Relaxed crystal structures

Na6Li2Ti7O18 (C2221), relaxed in r2SCAN:
{"group": "C222_1", "cell": {"a": 15.491, "b": 8.856, "c": 10.947}, "sites": [["Na", "8c", 0.2221, 0.3275, -0.0009], ["Na", "8c", 0.5622, 0.3331, 0.0037], ["Na", "8c", 0.8898, 0.328, -0.0035], ["Li", "8c", 0.3322, 0.3277, 0.2525], ["Ti", "4b", 0, -0.0176, 0.25], ["Ti", "4b", 0, 0.3217, 0.25], ["Ti", "4b", 0, 0.6617, 0.25], ["Ti", "8c", 0.3312, -0.0035, 0.2495], ["Ti", "8c", 0.3286, 0.6531, 0.2493], ["O", "8c", 0.1102, 0.3237, 0.1558], ["O", "8c", 0.4557, 0.3237, 0.1513], ["O", "8c", 0.7896, 0.3222, 0.1551], ["O", "8c", 0.1051, 0.0063, 0.1589], ["O", "8c", 0.108, 0.6486, 0.1585], ["O", "8c", 0.4438, -0.0084, 0.1555], ["O", "8c", 0.4477, 0.6661, 0.1541], ["O", "8c", 0.7711, 0.0034, 0.1529], ["O", "8c", 0.7731, 0.6485, 0.153]]}
